Relaxed crystal structures

MgSiAs2 (I-42d), relaxed in HSE06:
{"group": "I-42d", "cell": {"a": 5.918, "c": 10.692}, "sites": [["Mg", "4a", 0, 0, 0], ["Si", "4b", 0, 0, 0.5], ["As", "8d", 0.2873, 0.25, 0.125]]}

LiMgAs (F-43m), relaxed in HSE06:
{"group": "F-43m", "cell": {"a": 6.164}, "sites": [["Mg", "4a", 0, 0, 0], ["Li", "4b", 0.5, 0.5, 0.5], ["As", "4c", 0.25, 0.25, 0.25]]}

MgAlAsSe (R3m), relaxed in HSE06:
{"group": "R3m", "cell": {"a": 4.079, "c": 20.425}, "sites": [["Al", "3a", 0, 0, 0], ["Se", "3a", 0, 0, 0.1201], ["Mg", "3a", 0, 0, 0.5024], ["As", "3a", 0, 0, 0.6298]]}

MgAlAsSe (Pmn21), relaxed in HSE06:
{"group": "Pmn2_1", "cell": {"a": 4.083, "b": 16.571, "c": 5.804}, "sites": [["Al", "2a", 0, 0.0592, -0.0165], ["As", "2a", 0, 0.9388, 0.7299], ["Al", "2a", 0, 0.8242, 0], ["As", "2a", 0, 0.179, 0.7353], ["Mg", "2a", 0, 0.3018, 0.0091], ["Se", "2a", 0, 0.6968, 0.7806], ["Mg", "2a", 0, 0.5664, 0.0274], ["Se", "2a", 0, 0.4365, 0.7881]]}

MgAlAsSe (Pmm2), relaxed in HSE06:
{"group": "Pmm2", "cell": {"a": 4.086, "b": 20.758, "c": 5.788}, "sites": [["Al", "1a", 0, 0, 0.975], ["As", "1c", 0.5, 0, 0.2217], ["Al", "2h", 0.5, 0.0958, 0.4734], ["As", "2g", 0, 0.0963, 0.72], ["Al", "2g", 0, 0.1883, 0.9902], ["As", "2h", 0.5, 0.1914, 0.2253], ["Mg", "2h", 0.5, 0.2892, 0.4993], ["Se", "2g", 0, 0.2904, 0.771], ["Mg", "2g", 0, 0.3953, 0.0161], ["Se", "2h", 0.5, 0.3964, 0.2773], ["Mg", "1d", 0.5, 0.5, 0.5163], ["Se", "1b", 0, 0.5, 0.7784]]}

MgAlAsSe (Pmm2), relaxed in HSE06:
{"group": "Pmm2", "cell": {"a": 4.088, "b": 29.064, "c": 5.781}, "sites": [["Al", "1a", 0, 0, 0.975], ["As", "1c", 0.5, 0, 0.2215], ["Al", "2h", 0.5, 0.0686, 0.4751], ["As", "2g", 0, 0.0683, 0.7215], ["Al", "2g", 0, 0.1368, 0.9736], ["As", "2h", 0.5, 0.1373, 0.22], ["Al", "2h", 0.5, 0.203, 0.4902], ["As", "2g", 0, 0.2051, 0.7255], ["Mg", "2g", 0, 0.275, 0.9993], ["Se", "2h", 0.5, 0.2758, 0.2709], ["Mg", "2h", 0.5, 0.3506, 0.5165], ["Se", "2g", 0, 0.3517, 0.7776], ["Mg", "2g", 0, 0.4258, 0.0162], ["Se", "2h", 0.5, 0.4252, 0.2782], ["Mg", "1d", 0.5, 0.5, 0.5154], ["Se", "1b", 0, 0.5, 0.7773]]}

Mg3BeSe4 (I-42m), relaxed in HSE06:
{"group": "I-42m", "cell": {"a": 5.771, "c": 11.428}, "sites": [["Be", "2a", 0, 0, 0], ["Mg", "2b", 0, 0, 0.5], ["Mg", "4d", 0, 0.5, 0.25], ["Se", "8i", 0.2258, 0.2258, 0.1151]]}

BeSe (F-43m), relaxed in HSE06:
{"group": "F-43m", "cell": {"a": 5.149}, "sites": [["Be", "4a", 0, 0, 0], ["Se", "4c", 0.25, 0.25, 0.25]]}

LiMg2AlSe4 (I-42m), relaxed in HSE06:
{"group": "I-42m", "cell": {"a": 5.934, "c": 11.327}, "sites": [["Al", "2a", 0, 0, 0], ["Li", "2b", 0, 0, 0.5], ["Mg", "4d", 0, 0.5, 0.25], ["Se", "8i", 0.2363, 0.2363, 0.1186]]}

MgZnS2 (P3m1), relaxed in HSE06:
{"group": "P3m1", "cell": {"a": 3.797, "c": 6.239}, "sites": [["Mg", "1a", 0, 0, 0], ["S", "1b", "1/3", "2/3", 0.3082], ["Zn", "1c", "2/3", "1/3", 0.4681], ["S", "1c", "2/3", "1/3", 0.8318]]}

MgZnS2 (I-42d), relaxed in HSE06:
{"group": "I-42d", "cell": {"a": 5.557, "c": 11.067}, "sites": [["Mg", "4a", 0, 0, 0], ["Zn", "4b", 0, 0, 0.5], ["S", "8d", 0.2635, 0.25, 0.125]]}
